Relaxed surfaces of CdAlSbSe (R3m)

Miller indices refer to the conventional cell with roughly a = 4.3 Å, c = 21.1 Å. A slab's termination, or an adsorbate's site, needn't be the most stable one. Unless it was free, the lattice is the bulk crystal's, which may come from another functional.

A (11-20) slab (7 Al, 7 Cd, 7 Sb and 7 Se atoms), relaxed in r2SCAN+rVV10:
28
Lattice="7.4811 0 0 -2.507 7.0697 0 0 0 27.3723" pbc="T T F"
Sb 2.201 6.235 6.849
Se 0.139 2.693 7.11
Cd 7.123 0.138 7.732
Al 2.14 3.776 7.713
Al 1.213 6.938 9.221
Cd -1.159 3.507 9.293
Sb 3.731 2.534 9.375
Se -1.091 6.18 9.412
Se 0.18 2.652 11.507
Al 2.47 3.46 11.533
Sb 2.406 6.114 11.479
Cd -2.461 7.029 11.568
Sb 3.708 2.563 13.686
Cd -1.162 3.478 13.686
Se -1.081 6.169 13.686
Al 1.202 6.983 13.686
Al 2.47 3.46 15.839
Cd -2.461 7.029 15.804
Se 0.18 2.652 15.865
Sb 2.406 6.114 15.894
Sb 3.731 2.534 17.998
Se -1.091 6.18 17.96
Cd -1.159 3.507 18.079
Al 1.213 6.938 18.151
Cd 7.123 0.138 19.64
Al 2.14 3.776 19.66
Se 0.139 2.693 20.263
Sb 2.201 6.235 20.523

A (01-18) slab (7 Al, 7 Cd, 7 Sb and 7 Se atoms), relaxed in r2SCAN+rVV10 with the first 12 atoms held:
28
Lattice="4.3308 0 0 0 12.237 0 0 0 27.54" pbc="T T F"
Al 2.165 2.944 11.526
Sb 0 4.464 11.512
Cd 2.165 9.122 11.611
Se 0 10.719 11.706
Sb 2.165 1.398 13.673
Al 0 12.116 13.687
Cd 0 6.057 13.772
Se 2.165 7.653 13.867
Al 2.165 9.05 15.848
Sb 0 10.57 15.834
Cd 2.165 2.991 15.933
Se 0 4.588 16.028
Sb 0 10.837 6.846
Se 0 4.724 7.261
Al 2.165 9.583 7.658
Cd 2.165 3.459 7.95
Al 0 6.019 9.329
Sb 2.165 7.544 9.326
Cd 0 12.042 9.346
Se 2.165 1.462 9.59
Sb 2.165 7.503 17.998
Se 2.165 1.466 18.142
Al 0 5.967 18.076
Cd 0 12.038 18.213
Al 2.165 3.337 19.585
Cd 2.165 9.586 19.824
Sb 0 4.58 20.375
Se 0 10.869 20.542

A (01-15) slab (6 Al, 6 Cd, 6 Sb and 6 Se atoms), relaxed in r2SCAN+rVV10 with the first 10 atoms held:
24
Lattice="4.3308 0 0 2.1654 9.4228 0 0 0 30.0207" pbc="T T F"
Al 2.165 5.348 11.605
Se 4.331 1.046 12.803
Cd 4.331 8.893 13.077
Sb 2.165 4.336 14.049
Al 4.331 2.86 14.411
Se 4.331 7.98 15.609
Cd 2.165 6.405 15.883
Sb 4.331 1.848 16.855
Al 2.165 0.372 17.218
Se 2.165 5.492 18.416
Se 4.331 6.054 7.093
Cd 2.165 5.032 8.054
Sb 2.165 9.382 8.055
Al 4.331 7.923 8.694
Cd 4.331 1.743 10.109
Se 2.165 3.44 10.124
Sb 4.331 6.848 11.204
Cd 4.331 3.943 18.599
Sb 4.331 8.668 19.62
Al 2.165 7.22 20.144
Cd 2.165 1.604 20.932
Se 4.331 3.08 21.293
Al 4.331 5.291 22.177
Sb 2.165 6.609 22.763
